Relaxed structures from a DFT study of interstitial H in amorphous InGaZnO4 (cooled at 3 K/ps)

They can include metastable forms and reference structures, such as a clean host or a free molecule. Learned potentials proposed many of the starting structures, and made any amorphous part.

A periodic cell (Ga24HIn24O96Zn24, charge +1), relaxed in r2SCAN:
169
Lattice="12.899 0 0 0 12.899 0 0 0 12.899" pbc="T T T"
O 11.229 3.397 0.022
O 7.786 4.585 0.245
O 5.433 6.612 0.242
O 1.726 2.934 0.307
O 5.123 3.794 0.301
O 2.3 7.787 0.521
O 8.089 8.133 0.503
O 11.044 8.563 0.554
O 8.715 10.963 0.736
Zn 2.013 1.001 0.792
O 0.204 5.246 0.814
Ga 9.656 7.344 0.899
Ga 5.185 1.039 1.052
O 6.885 1.667 1.059
Ga 6.202 5.102 1.077
In 4.401 8.382 1.173
Zn 1.47 9.591 1.183
In 8.45 0.195 1.303
Zn 3.52 3.387 1.304
In 9.704 4.296 1.315
O 3.272 10.238 1.37
Zn 10.405 10.179 1.41
O 5.282 12.107 1.423
In 12.833 3.26 1.453
Ga 11.644 0.142 1.733
In 1.825 6.133 1.712
O 3.576 1.482 1.809
Zn 7.607 9.551 1.854
O 0.348 1.151 2.034
O 10.192 1.158 2.178
O 9.657 6.336 2.465
O 11.384 11.402 2.546
Ga 3.834 11.566 2.476
O 2.896 4.626 2.567
O 5.88 9.011 2.571
O 11.339 3.866 2.789
O 8.58 3.66 2.93
O 6.077 5.436 2.859
O 3.311 7.309 2.903
O 0.954 9.358 3.019
O 9.286 9.412 2.97
H 0.058 7.547 3.076
O 8.075 12.184 3.153
O 0.495 6.712 3.324
O 2.367 12.213 3.433
Ga 1.205 0.726 3.698
O 5.598 1.506 3.682
Zn 10.09 2.379 3.715
Zn 11.75 5.464 3.725
In 7.976 5.532 3.751
Zn 7.142 2.63 3.854
In 4.169 5.606 3.933
Zn 9.983 8.014 4.05
Ga 2.159 8.297 3.995
In 9.728 11.253 4.031
Zn 6.388 12.619 3.987
O 2.078 2.242 4.127
O 4.848 11.365 4.054
Ga 5.241 9.506 4.205
Ga 3.956 1.972 4.413
In 0.164 10.593 4.487
O 12.729 12.707 4.53
O 3.551 9.141 4.843
O 8.617 1.923 4.984
O 4.151 3.7 5.044
O 11.264 6.871 5.017
O 8.454 7.068 5.038
O 11.122 9.89 5.01
O 7.268 4.172 5.223
O 11.353 2.135 5.266
O -0.001 4.562 5.295
Zn 1.91 3.781 5.39
Zn 3.286 11.901 5.375
O 6.451 9.27 5.528
O 2.359 5.773 5.612
O 5.182 6.309 5.635
O 1.113 8.445 5.601
O 7.041 12.389 5.814
O 10.007 12.446 5.81
Ga 11.637 0.445 5.88
O 3.663 0.843 5.884
In 0.339 6.564 5.964
Zn 6.734 7.434 6.04
Zn 5.657 4.3 6.103
O 1.5 11.112 6.084
Ga 8.455 0.547 6.168
Ga 11.681 3.608 6.242
Zn 9.785 6.516 6.374
Zn 8.465 3.394 6.511
O 10.108 4.59 6.503
In 2.658 9.372 6.804
Zn 11.006 9.427 6.825
In 6.278 10.834 6.87
O 4.156 10.929 6.924
O 1.859 2.932 7.224
In 3.683 5.973 7.206
O 12.499 0.487 7.479
Ga 3.048 1.544 7.475
O 7.938 1.627 7.609
O 7.447 6.948 7.771
O 10.289 7.879 7.778
O 5.283 4.687 7.915
O 3.554 7.868 7.915
O 0.017 6.22 8.016
O 11.866 10.567 8.027
In 0.785 11.775 8.013
O 11.933 3.404 8.089
O 7.799 10.191 8.168
O 4.555 2.059 8.447
Zn 6.209 1.062 8.549
O 8.403 4.153 8.487
Zn 10.377 4.61 8.534
In 0.945 4.344 8.592
O 2.626 0.122 8.668
O 2.203 10.347 8.731
O 5.781 12.093 8.685
Ga 3.973 11.334 8.785
Zn 11.784 1.569 8.878
O 2.92 4.986 8.935
In 8.518 8.304 8.863
In 6.759 5.518 9.148
Zn 11.721 7.237 9.194
Ga 8.523 2.51 9.337
Ga 4.29 3.687 9.313
O 5.105 9.758 9.32
O 9.962 1.386 9.622
Ga 4.218 8.191 9.6
Ga 6.749 10.6 9.675
Ga 11.287 10.673 9.758
O 10.742 5.642 10.106
O 7.161 1.599 10.22
O 0.069 11.537 10.229
O 5.317 6.91 10.303
O 11.361 8.877 10.335
O 5.726 4.136 10.518
O 9.83 11.398 10.526
O 3.075 2.792 10.57
O 0.493 4.254 10.633
O 8.005 6.502 10.574
O 7.795 9.17 10.602
Zn 8.505 0.036 10.656
In 3.273 0.745 10.739
O 12.485 1.547 10.672
O 2.741 8.411 10.706
O 3.654 11.506 10.737
In 1.872 10.356 10.845
O 8.979 3.479 11.065
Ga 9.162 5.292 11.229
O 7.044 11.625 11.192
O 0.158 7.099 11.458
Ga 0.03 12.896 11.514
Ga 1.962 3.807 11.592
In 10.611 1.831 11.68
Zn 4.707 5.388 11.665
Ga 1.997 7.103 11.715
In 6.707 7.802 11.819
Zn 8.678 10.457 11.809
In 12.063 5.241 11.866
O 2.776 5.452 11.987
Ga 12.158 8.642 11.987
O 1.767 0.001 12.105
O 4.858 0.7 12.111
In 7.004 2.739 12.062
O 8.846 1.001 12.331
In 5.214 11.42 12.274
O 0.557 9.889 12.417
O 5.413 9.361 12.49
O 10.165 5.899 12.706
O 11.635 0.057 12.801

A periodic cell (Ga24HIn24O96Zn24, charge +1), relaxed in HSE06:
169
Lattice="12.899 0 0 0 12.899 0 0 0 12.899" pbc="T T T"
O 11.221 3.406 0.017
O 1.717 2.953 0.302
O 5.139 3.807 0.292
O 7.794 4.575 0.277
O 5.453 6.617 0.252
O 2.328 7.759 0.53
O 8.1 8.164 0.465
O 11.034 8.572 0.544
O 8.719 10.972 0.727
Zn 2.002 1.028 0.789
O 0.218 5.245 0.815
Ga 9.648 7.351 0.875
Ga 5.174 1.012 0.972
O 6.873 1.63 0.995
Ga 6.207 5.104 1.085
In 4.419 8.373 1.187
Zn 1.488 9.569 1.19
In 8.46 0.196 1.295
Zn 3.531 3.39 1.297
In 9.704 4.311 1.326
In 12.821 3.269 1.433
O 3.281 10.189 1.435
Zn 10.402 10.188 1.416
O 5.251 12.09 1.372
Ga 11.645 0.159 1.738
In 1.824 6.136 1.732
O 3.599 1.487 1.758
Zn 7.618 9.554 1.848
O 0.344 1.177 2.041
O 10.191 1.165 2.179
O 2.926 4.648 2.549
O 9.615 6.366 2.452
O 11.378 11.423 2.548
Ga 3.847 11.562 2.472
O 5.893 9.006 2.576
O 11.341 3.885 2.77
O 8.588 3.674 2.943
O 6.076 5.433 2.865
O 3.307 7.309 2.931
O 0.938 9.357 3.033
O 9.29 9.429 2.98
H 0.078 7.565 3.094
O 8.094 12.204 3.147
O 0.492 6.715 3.313
O 2.385 12.231 3.415
Ga 1.226 0.738 3.689
O 5.609 1.519 3.718
Zn 10.088 2.384 3.718
Zn 11.79 5.462 3.731
In 7.96 5.525 3.756
Zn 7.147 2.646 3.895
In 4.167 5.603 3.94
Zn 9.95 7.97 4.005
Ga 2.173 8.326 3.998
In 9.734 11.264 4.029
O 4.871 11.378 4.038
Zn 6.408 12.635 3.993
O 2.105 2.244 4.121
Ga 5.249 9.521 4.199
Ga 3.974 1.975 4.445
In 0.158 10.613 4.477
O 12.756 12.723 4.53
O 3.55 9.195 4.83
O 8.626 1.939 5.013
O 11.274 6.883 5.008
O 8.447 7.049 5.039
O 11.138 9.937 5.019
O 4.158 3.705 5.054
O 7.269 4.186 5.246
O 11.358 2.145 5.271
O 12.893 4.564 5.301
Zn 1.914 3.766 5.41
Zn 3.287 11.889 5.364
O 6.431 9.275 5.54
O 2.355 5.744 5.643
O 5.162 6.316 5.634
O 1.155 8.409 5.611
O 7.066 12.379 5.816
O 10.014 12.467 5.794
Ga 11.648 0.455 5.868
O 3.641 0.835 5.891
In 0.352 6.555 5.97
Zn 6.723 7.435 6.043
Zn 5.651 4.321 6.115
O 1.49 11.093 6.074
Ga 8.462 0.553 6.181
Ga 11.68 3.614 6.252
Zn 9.811 6.522 6.354
Zn 8.467 3.403 6.532
O 10.117 4.598 6.526
In 2.669 9.369 6.799
Zn 10.997 9.45 6.823
In 6.266 10.85 6.862
O 4.152 10.928 6.929
O 1.841 2.914 7.238
In 3.678 5.977 7.215
O 12.491 0.463 7.476
Ga 3.044 1.54 7.484
O 7.939 1.616 7.627
O 7.411 6.954 7.789
O 10.266 7.897 7.776
O 5.277 4.713 7.926
O 3.554 7.868 7.914
O 0.004 6.21 8.008
O 11.867 10.563 8.043
In 0.774 11.757 7.995
O 11.939 3.398 8.091
O 7.773 10.196 8.155
O 4.559 2.078 8.417
O 8.404 4.146 8.506
Zn 6.199 1.062 8.58
In 0.94 4.344 8.595
Zn 10.381 4.592 8.55
O 2.629 0.116 8.673
O 2.186 10.343 8.711
O 5.764 12.089 8.686
In 8.486 8.32 8.826
Ga 3.959 11.332 8.786
Zn 11.785 1.56 8.876
O 2.909 4.968 8.918
In 6.753 5.518 9.161
Zn 11.703 7.237 9.184
Ga 8.515 2.501 9.348
Ga 4.285 3.686 9.309
O 5.085 9.761 9.331
O 9.965 1.402 9.633
Ga 4.21 8.187 9.601
Ga 6.733 10.594 9.663
Ga 11.295 10.663 9.771
O 10.745 5.639 10.118
O 7.164 1.601 10.244
O 0.071 11.527 10.24
O 5.311 6.918 10.312
O 11.398 8.873 10.341
O 5.718 4.136 10.51
O 9.828 11.374 10.521
O 3.069 2.774 10.56
O 0.49 4.253 10.633
O 7.985 6.477 10.596
O 7.781 9.153 10.573
Zn 8.511 0.027 10.677
In 3.237 0.728 10.733
O 12.474 1.531 10.673
O 2.719 8.391 10.689
O 3.612 11.482 10.735
In 1.854 10.323 10.816
O 8.966 3.483 11.079
Ga 9.17 5.293 11.229
O 7.036 11.604 11.18
O 0.166 7.088 11.492
Ga 0.03 12.889 11.516
Ga 1.966 3.802 11.578
In 10.621 1.835 11.681
Zn 4.716 5.387 11.675
Ga 2.003 7.092 11.726
In 6.699 7.804 11.809
Zn 8.663 10.436 11.8
In 12.072 5.242 11.873
O 2.782 5.442 11.955
Ga 12.17 8.633 11.997
O 1.758 0.024 12.108
O 4.837 0.655 12.055
In 7.02 2.768 12.062
In 5.198 11.396 12.236
O 8.886 0.986 12.337
O 0.584 9.862 12.416
O 5.399 9.351 12.489
O 10.167 5.896 12.709
O 11.654 0.063 12.813

A periodic cell (Ga24HIn24O96Zn24, net moment 1 μB), relaxed in r2SCAN:
169
Lattice="12.899 0 0 0 12.899 0 0 0 12.899" pbc="T T T"
O 11.22 3.416 0.032
O 5.424 6.606 0.236
O 1.696 2.949 0.312
O 5.13 3.795 0.291
O 7.793 4.593 0.252
O 8.052 8.164 0.486
O 10.98 8.596 0.511
O 2.219 7.841 0.562
O 8.647 10.975 0.745
Zn 1.994 1.01 0.799
O 0.173 5.287 0.845
Ga 9.613 7.366 0.88
Ga 5.179 1.043 1.085
O 6.876 1.684 1.076
Ga 6.201 5.107 1.076
In 4.358 8.373 1.176
Zn 1.433 9.712 1.193
In 8.439 0.209 1.321
Zn 3.513 3.411 1.283
In 9.72 4.338 1.347
O 3.292 10.307 1.268
Zn 10.35 10.191 1.398
In 12.826 3.287 1.474
H 0.914 11.435 1.451
O 5.311 12.119 1.48
Ga 11.62 0.167 1.728
O 3.561 1.512 1.803
In 1.776 6.176 1.793
Zn 7.559 9.548 1.877
O 0.325 1.173 2.05
O 10.184 1.22 2.156
O 9.588 6.362 2.439
O 11.281 11.441 2.519
Ga 3.832 11.55 2.486
O 2.9 4.632 2.551
O 5.831 9.015 2.582
O 11.365 3.948 2.815
O 8.586 3.656 2.942
O 6.076 5.423 2.86
O 3.375 7.33 2.862
O 9.256 9.4 2.967
O 1.029 9.482 3.042
O 8.069 12.211 3.174
O 0.744 6.699 3.537
O 2.431 12.288 3.46
Ga 1.173 0.713 3.71
O 5.583 1.472 3.68
Zn 10.087 2.409 3.721
Zn 11.98 5.566 3.657
In 7.966 5.525 3.762
Zn 7.132 2.606 3.852
In 4.152 5.625 3.924
Zn 10.005 7.991 4.014
Ga 1.982 8.159 3.964
In 9.706 11.239 4.038
Zn 6.344 12.558 3.975
O 4.802 11.285 4.082
O 2.049 2.222 4.162
Ga 5.121 9.405 4.226
Ga 3.932 1.954 4.397
O 12.706 12.661 4.522
In 0.163 10.523 4.581
O 3.441 8.984 4.855
O 8.608 1.916 4.993
O 4.133 3.689 5.016
O 11.264 6.858 4.995
O 8.454 7.058 5.047
O 11.083 9.884 5.019
O 11.354 2.124 5.249
O 7.25 4.151 5.221
O 0.024 4.54 5.334
Zn 1.922 3.786 5.41
Zn 3.277 11.919 5.392
O 6.372 9.223 5.529
O 5.187 6.28 5.639
O 2.38 5.77 5.684
O 0.976 8.535 5.676
O 7.019 12.359 5.804
O 9.985 12.441 5.815
Ga 11.62 0.43 5.866
O 3.697 0.853 5.909
In 0.354 6.569 5.935
Zn 6.736 7.408 6.04
Zn 5.628 4.28 6.084
O 1.509 11.162 6.113
Ga 8.425 0.529 6.16
Ga 11.674 3.601 6.231
Zn 9.824 6.495 6.337
Zn 8.447 3.381 6.512
O 10.094 4.567 6.507
In 2.617 9.355 6.793
Zn 11.006 9.395 6.831
In 6.251 10.801 6.855
O 4.134 10.9 6.923
In 3.708 5.974 7.242
O 1.871 2.928 7.251
O 12.472 0.486 7.471
Ga 3.045 1.533 7.49
O 7.91 1.602 7.611
O 7.396 6.947 7.793
O 10.269 7.853 7.774
O 5.279 4.637 7.915
O 3.517 7.866 7.939
O 0.003 6.216 8.004
O 11.839 10.573 8.024
In 0.767 11.783 8.027
O 11.925 3.398 8.085
O 7.772 10.176 8.162
O 4.527 2.015 8.524
O 8.388 4.134 8.486
Zn 10.367 4.599 8.532
Zn 6.199 1.038 8.559
In 0.938 4.357 8.585
O 2.602 0.11 8.672
O 2.18 10.335 8.739
O 5.758 12.074 8.675
Ga 3.95 11.312 8.784
Zn 11.759 1.57 8.871
In 8.501 8.292 8.858
O 2.921 4.979 8.964
In 6.745 5.498 9.152
Zn 11.712 7.222 9.185
Ga 8.503 2.492 9.338
Ga 4.277 3.674 9.337
O 5.081 9.745 9.328
O 9.941 1.373 9.628
Ga 4.186 8.184 9.617
Ga 6.722 10.592 9.674
Ga 11.262 10.676 9.756
O 10.725 5.63 10.108
O 7.143 1.591 10.234
O 0.041 11.555 10.224
O 5.293 6.897 10.299
O 11.338 8.872 10.312
O 5.721 4.133 10.527
O 9.802 11.382 10.543
O 3.081 2.8 10.62
O 0.483 4.267 10.633
O 7.988 6.489 10.578
O 7.772 9.161 10.594
Zn 8.48 0.022 10.68
In 3.287 0.749 10.734
O 12.46 1.569 10.663
O 2.73 8.412 10.742
O 3.641 11.505 10.739
In 1.859 10.361 10.844
O 8.966 3.473 11.066
Ga 9.148 5.286 11.241
O 7.005 11.613 11.196
O 0.132 7.1 11.449
Ga 0.019 0.023 11.503
Ga 1.947 3.828 11.602
In 10.592 1.847 11.688
Zn 4.685 5.387 11.669
Ga 1.964 7.126 11.769
In 6.678 7.795 11.81
Zn 8.632 10.441 11.823
In 12.053 5.246 11.876
O 2.758 5.474 12.002
Ga 12.122 8.638 11.971
O 1.755 0.038 12.088
O 4.837 0.669 12.149
In 7.002 2.746 12.077
O 8.83 1.001 12.341
In 5.177 11.403 12.318
O 0.529 9.875 12.378
O 5.387 9.345 12.492
O 10.153 5.92 12.7
O 11.624 0.09 12.793

A periodic cell (Ga24HIn24O96Zn24, net moment 1 μB), relaxed in HSE06:
169
Lattice="12.899 0 0 0 12.899 0 0 0 12.899" pbc="T T T"
O 11.214 3.422 0.028
O 5.449 6.604 0.24
O 1.692 2.964 0.303
O 5.158 3.799 0.278
O 7.81 4.577 0.281
O 8.066 8.189 0.454
O 10.979 8.6 0.507
O 2.266 7.784 0.555
O 8.655 10.982 0.738
Zn 1.983 1.037 0.806
O 0.194 5.282 0.841
Ga 9.611 7.369 0.861
Ga 5.168 1.012 1.01
O 6.864 1.642 1.021
Ga 6.214 5.106 1.078
In 4.379 8.36 1.192
Zn 1.463 9.635 1.2
In 8.444 0.204 1.316
Zn 3.531 3.411 1.268
O 3.295 10.261 1.309
In 9.725 4.35 1.362
Zn 10.351 10.198 1.404
O 5.28 12.1 1.435
In 12.817 3.295 1.451
H 0.989 11.576 1.478
Ga 11.615 0.186 1.734
O 3.585 1.517 1.756
In 1.785 6.167 1.808
Zn 7.572 9.547 1.876
O 0.315 1.2 2.059
O 10.174 1.221 2.163
O 9.558 6.382 2.428
O 2.948 4.653 2.526
Ga 3.834 11.54 2.478
O 11.28 11.461 2.518
O 5.843 9.009 2.592
O 11.372 3.965 2.795
O 6.085 5.421 2.86
O 3.377 7.335 2.883
O 8.596 3.669 2.957
O 9.263 9.417 2.98
O 1.015 9.489 3.051
O 8.079 12.221 3.17
O 2.432 12.3 3.43
O 0.757 6.698 3.533
Ga 1.186 0.728 3.705
O 5.59 1.485 3.719
Zn 10.082 2.407 3.729
Zn 12.002 5.562 3.669
In 7.957 5.517 3.768
Zn 7.134 2.62 3.891
In 4.163 5.628 3.918
Zn 9.979 7.96 3.983
Ga 1.979 8.171 3.968
In 9.717 11.254 4.032
Zn 6.355 12.572 3.983
O 2.07 2.232 4.149
O 4.809 11.295 4.069
Ga 5.12 9.416 4.225
Ga 3.943 1.965 4.425
O 12.729 12.678 4.529
In 0.166 10.538 4.575
O 3.433 9.02 4.845
O 8.61 1.929 5.021
O 4.133 3.702 5.024
O 11.271 6.87 4.987
O 8.447 7.043 5.044
O 11.102 9.932 5.03
O 7.249 4.164 5.242
O 11.352 2.134 5.261
O 0.014 4.547 5.34
Zn 1.918 3.781 5.425
Zn 3.272 11.911 5.383
O 6.348 9.23 5.544
O 5.168 6.292 5.631
O 2.365 5.759 5.709
O 0.995 8.516 5.685
O 7.033 12.354 5.81
O 9.988 12.461 5.8
Ga 11.627 0.438 5.861
O 3.66 0.847 5.908
In 0.359 6.568 5.944
Zn 6.727 7.411 6.041
Zn 5.62 4.303 6.094
O 1.502 11.151 6.11
Ga 8.428 0.533 6.173
Ga 11.669 3.611 6.24
Zn 9.838 6.505 6.326
Zn 8.448 3.389 6.531
O 10.098 4.58 6.529
In 2.623 9.353 6.787
Zn 11.003 9.421 6.831
In 6.233 10.817 6.85
O 4.127 10.901 6.929
In 3.698 5.983 7.242
O 1.845 2.913 7.258
O 12.464 0.465 7.474
Ga 3.038 1.535 7.495
O 7.911 1.589 7.63
O 7.38 6.949 7.803
O 10.25 7.877 7.774
O 5.274 4.682 7.92
O 3.519 7.87 7.933
O 12.887 6.207 8
O 11.84 10.573 8.044
In 0.758 11.769 8.018
O 11.925 3.394 8.087
O 7.742 10.186 8.151
O 4.542 2.054 8.458
O 8.388 4.123 8.504
Zn 6.185 1.04 8.586
In 0.93 4.358 8.583
Zn 10.367 4.582 8.55
O 2.612 0.111 8.681
O 2.163 10.336 8.725
O 5.738 12.073 8.681
In 8.473 8.315 8.819
Ga 3.934 11.311 8.788
Zn 11.759 1.564 8.872
O 2.908 4.962 8.939
In 6.744 5.501 9.162
Zn 11.696 7.223 9.182
Ga 8.495 2.481 9.349
Ga 4.274 3.677 9.321
O 5.06 9.75 9.341
O 9.943 1.385 9.64
Ga 4.179 8.181 9.614
Ga 6.704 10.588 9.666
Ga 11.271 10.666 9.774
O 10.727 5.626 10.12
O 0.044 11.543 10.242
O 7.144 1.591 10.257
O 5.292 6.909 10.303
O 11.378 8.87 10.325
O 5.712 4.134 10.509
O 9.799 11.358 10.541
O 3.073 2.772 10.591
O 0.48 4.264 10.63
O 7.968 6.46 10.603
O 7.759 9.143 10.565
Zn 8.485 0.011 10.703
In 3.243 0.724 10.742
O 12.448 1.553 10.667
O 2.703 8.386 10.716
O 3.596 11.478 10.745
In 1.838 10.321 10.824
O 8.958 3.472 11.078
Ga 9.155 5.283 11.245
O 6.997 11.59 11.19
Ga 0.014 0.016 11.51
O 0.141 7.088 11.48
Ga 1.952 3.811 11.578
In 10.598 1.85 11.689
Zn 4.702 5.386 11.671
Ga 1.975 7.096 11.764
In 6.675 7.796 11.802
Zn 8.619 10.419 11.817
In 12.062 5.244 11.881
O 2.771 5.449 11.955
Ga 12.142 8.63 11.987
O 1.74 0.058 12.102
O 4.815 0.622 12.098
In 7.024 2.763 12.081
O 8.864 0.989 12.349
In 5.16 11.374 12.287
O 0.554 9.856 12.395
O 5.378 9.33 12.494
O 10.159 5.914 12.706
O 11.636 0.1 12.806

A periodic cell (Ga24HIn24O96Zn24, charge -1), relaxed in r2SCAN:
169
Lattice="12.899 0 0 0 12.899 0 0 0 12.899" pbc="T T T"
O 11.273 3.395 0.076
O 7.943 4.701 0.204
O 5.466 6.617 0.19
O 1.839 2.827 0.296
O 5.174 3.83 0.267
O 2.285 7.768 0.522
O 8.092 8.142 0.483
O 11.026 8.607 0.506
O 0.303 5.185 0.723
O 8.666 10.954 0.745
Zn 2.116 0.904 0.779
Ga 9.667 7.372 0.889
O 6.905 1.65 1.009
Ga 6.321 5.13 0.984
Zn 3.555 3.45 1.236
In 4.434 8.358 1.185
Zn 1.481 9.569 1.185
H 2.613 12.353 1.198
In 8.505 0.206 1.288
In 9.822 4.343 1.388
O 3.312 10.115 1.437
Zn 10.389 10.196 1.387
In 0.017 3.25 1.462
O 5.239 12.171 1.489
Ga 11.65 0.185 1.702
Ga 5.375 1.092 1.776
In 1.769 6.178 1.783
Zn 7.599 9.524 1.872
O 0.347 1.168 2.041
O 10.216 1.233 2.166
O 3.697 1.732 2.189
Ga 3.623 11.62 2.408
O 2.902 4.641 2.509
O 9.649 6.389 2.47
O 11.324 11.456 2.488
O 5.911 8.94 2.612
O 11.456 3.951 2.824
O 6.134 5.404 2.775
O 3.38 7.325 2.865
O 8.65 3.678 2.956
O 9.297 9.415 2.966
O 1 9.483 3.022
O 8.122 12.227 3.162
O 0.729 6.71 3.509
O 2.322 12.252 3.644
Ga 1.111 0.739 3.745
O 5.753 1.401 3.659
Zn 10.158 2.414 3.739
Zn 11.99 5.571 3.7
In 7.984 5.546 3.75
Zn 7.237 2.612 3.904
In 4.189 5.621 3.857
Ga 1.984 8.18 3.944
Zn 10.034 8.002 4.01
O 4.762 11.319 3.99
In 9.772 11.263 4.023
Zn 6.399 12.401 4.008
Ga 3.851 2 4.19
O 1.916 2.285 4.19
Ga 5.096 9.453 4.174
O 12.629 12.69 4.535
In 0.215 10.587 4.55
O 3.435 9.012 4.841
O 4.205 3.678 4.876
O 8.681 1.933 5.029
O 11.27 6.881 5.022
O 8.457 7.075 5.045
O 11.136 9.913 4.99
O 7.269 4.163 5.216
O 11.371 2.164 5.306
Zn 1.866 3.813 5.408
O 12.881 4.582 5.395
Zn 3.3 11.963 5.389
O 6.339 9.255 5.504
O 2.386 5.757 5.631
O 5.208 6.287 5.582
O 0.995 8.547 5.663
O 3.729 0.934 5.773
O 7.032 12.357 5.831
O 9.98 12.44 5.84
Ga 11.597 0.455 5.909
Zn 5.615 4.271 6.045
In 0.368 6.601 5.953
Zn 6.735 7.441 6.015
O 1.492 11.181 6.148
Ga 8.434 0.54 6.18
Ga 11.63 3.649 6.302
Zn 9.82 6.514 6.353
Zn 8.435 3.407 6.554
O 10.061 4.604 6.592
In 2.614 9.402 6.777
Zn 11.049 9.403 6.788
In 6.249 10.79 6.868
O 4.138 10.945 6.9
O 1.88 2.951 7.236
In 3.713 6.028 7.174
Ga 3.079 1.563 7.379
O 12.466 0.508 7.5
O 7.894 1.633 7.599
O 7.385 7.001 7.793
O 10.28 7.898 7.754
O 5.279 4.695 7.867
O 3.526 7.909 7.9
O 0.068 6.26 8.011
O 11.862 10.576 7.994
In 0.77 11.804 8.041
O 11.888 3.433 8.145
O 7.785 10.216 8.165
O 4.546 2.07 8.42
Zn 6.203 1.067 8.491
O 8.31 4.146 8.495
O 2.65 0.134 8.581
In 0.931 4.37 8.585
Zn 10.296 4.62 8.683
O 5.764 12.105 8.667
In 8.528 8.335 8.835
O 2.216 10.377 8.768
Ga 3.965 11.34 8.772
Zn 11.672 1.584 8.859
O 2.908 5.045 8.889
In 6.739 5.529 9.141
Ga 4.228 3.723 9.239
Zn 11.731 7.23 9.181
O 5.105 9.763 9.28
Ga 8.498 2.537 9.402
O 9.856 1.284 9.576
Ga 4.174 8.223 9.588
Ga 6.727 10.623 9.677
Ga 11.293 10.655 9.728
O 10.752 5.77 10.113
O 7.111 1.615 10.209
O 0.035 11.56 10.201
O 5.291 6.941 10.27
O 11.408 8.883 10.309
O 3.053 2.836 10.511
O 5.637 4.121 10.484
O 9.814 11.322 10.498
Zn 8.566 0.004 10.604
In 3.269 0.784 10.623
O 12.378 1.609 10.637
O 0.502 4.245 10.632
O 7.946 6.447 10.633
O 7.791 9.18 10.578
O 2.738 8.444 10.736
O 3.709 11.537 10.748
O 9.302 3.525 10.9
In 1.895 10.435 10.886
O 7.033 11.66 11.179
Ga 12.885 0.066 11.443
Ga 8.978 5.228 11.478
O 0.165 7.1 11.473
Ga 1.96 3.802 11.606
Zn 4.693 5.458 11.6
In 10.562 1.89 11.695
Ga 1.993 7.105 11.728
In 12.028 5.24 11.808
In 6.692 7.856 11.799
Zn 8.657 10.462 11.819
O 1.737 0.103 11.882
O 2.791 5.448 11.935
In 6.276 2.39 11.961
Ga 12.18 8.654 11.969
O 4.8 0.847 12.07
O 8.899 0.88 12.299
In 5.23 11.559 12.337
O 0.571 9.909 12.416
O 5.454 9.447 12.527
O 10.223 5.925 12.736
O 11.652 0.08 12.781
